Relaxed structures: P-3m1 Nd2O2S(0001) on Fm-3m Rb2SnCl6(111)

3 cells of Nd2O2S(0001) on 1 of Rb2SnCl6(111), with [01-10] along [10-1]; the film is strained by +3.4% and +3.4% in the plane and −3.1% along its normal. The learned potential PET-MAD placed the film on the substrate, for up to three pairs of terminations. DFT then relaxed up to 6 Å on each side of the interface, with the rest of the substrate held and the rest of the film rigid, and the same atoms of each slab alone.

The interface (24 Cl, 18 Nd, 18 O, 8 Rb, 9 S and 4 Sn atoms), relaxed in r2SCAN+rVV10:
81
Lattice="7.087 0 0 -3.5435 6.1376 0 0 0 56" pbc="T T F"
Cl 1.737 1.01 7.352
Cl 5.344 1.005 7.357
Cl 3.543 4.129 7.35
Rb 0 4.092 7.519
Sn 0.002 0 8.731
Cl -0.003 1.983 10.181
Cl -1.826 5.146 10.181
Cl 1.827 5.145 10.178
Rb 3.544 2.048 10.251
Rb 0 0 13.124
Cl 3.544 0.051 13.16
Cl 1.816 3.043 13.16
Cl 5.271 3.043 13.16
Sn 3.543 2.046 14.57
Cl 1.816 1.048 15.981
Cl 5.271 1.048 15.981
Cl 3.544 4.041 15.981
Rb 0 4.092 16.017
Rb 3.543 2.046 18.91
Cl 0 2.097 18.946
Cl -1.728 5.089 18.946
Cl 1.728 5.089 18.946
Sn 0 4.092 20.357
Rb 0 0 21.803
Cl -1.728 3.094 21.767
Cl 1.728 3.094 21.767
Cl 0 6.087 21.767
Rb 0.011 4.085 24.697
Cl 1.759 0.893 24.772
Cl 5.446 1.055 24.773
Cl 3.46 4.167 24.773
Sn -3.53 6.13 26.258
Rb 3.558 2.037 27.294
Cl 0.133 2.036 27.602
Cl -1.817 5.005 27.6
Cl 1.73 5.21 27.604
O 3.566 2.038 30.046
O 0.022 4.084 30.206
O -3.521 6.13 30.269
Nd 1.169 2.029 30.709
Nd -2.33 4.117 30.708
Nd 1.228 6.105 30.708
S 2.402 0.004 32.574
S -1.178 2.047 32.574
S 2.387 4.062 32.574
Nd 3.566 2.038 34.436
Nd 0.023 4.084 34.435
Nd -3.521 6.13 34.434
O 1.204 2.038 35.017
O -2.339 4.083 35.017
O 1.204 6.129 35.017
O 3.564 2.041 36.754
O 0.021 4.086 36.754
O -3.523 6.132 36.754
Nd 1.204 2.04 37.333
Nd -2.34 4.085 37.333
Nd 1.204 6.131 37.333
S -1.159 2.038 39.183
S 2.384 4.083 39.183
S -1.159 6.129 39.183
Nd 3.566 2.037 41.034
Nd 0.022 4.083 41.034
Nd -3.521 6.129 41.034
O 1.204 2.038 41.614
O -2.339 4.083 41.614
O 1.204 6.129 41.614
O 3.564 2.041 43.35
O 0.021 4.086 43.35
O -3.523 6.132 43.35
Nd 1.197 2.036 43.986
Nd -2.347 4.082 43.986
Nd 1.197 6.128 43.986
S -1.163 2.037 45.924
S 2.38 4.083 45.924
S -1.163 6.128 45.924
Nd 3.561 2.032 47.875
Nd 0.017 4.078 47.875
Nd -3.526 6.124 47.875
O 1.2 2.032 48.425
O -2.343 4.078 48.425
O 1.2 6.123 48.425

The strained slab of P-3m1 Nd2O2S(0001) alone (18 Nd, 18 O and 9 S atoms), relaxed in r2SCAN+rVV10:
45
Lattice="7.087 0 0 -3.5435 6.1376 0 0 0 32" pbc="T T F"
O 3.575 2.038 6.961
O 0.031 4.083 6.961
O -3.512 6.129 6.961
Nd 1.212 2.038 7.502
Nd -2.331 4.084 7.502
Nd 1.212 6.13 7.502
S -1.15 2.037 9.379
S 2.394 4.083 9.379
S -1.15 6.129 9.379
Nd 3.575 2.037 11.244
Nd 0.031 4.083 11.244
Nd -3.513 6.129 11.244
O 1.213 2.037 11.831
O -2.331 4.083 11.831
O 1.213 6.128 11.831
O 3.573 2.04 13.568
O 0.029 4.086 13.568
O -3.514 6.131 13.568
Nd 1.212 2.039 14.147
Nd -2.331 4.085 14.147
Nd 1.212 6.13 14.147
S -1.151 2.037 15.997
S 2.393 4.083 15.997
S -1.151 6.128 15.997
Nd 3.575 2.037 17.848
Nd 0.031 4.082 17.848
Nd -3.512 6.128 17.848
O 1.213 2.037 18.427
O -2.331 4.083 18.427
O 1.213 6.128 18.427
O 3.573 2.04 20.164
O 0.029 4.086 20.164
O -3.514 6.131 20.164
Nd 1.206 2.035 20.799
Nd -2.338 4.081 20.799
Nd 1.206 6.127 20.799
S -1.155 2.036 22.737
S 2.389 4.082 22.737
S -1.155 6.128 22.737
Nd 3.569 2.031 24.689
Nd 0.026 4.077 24.689
Nd -3.518 6.123 24.689
O 1.209 2.031 25.238
O -2.335 4.077 25.238
O 1.209 6.123 25.238
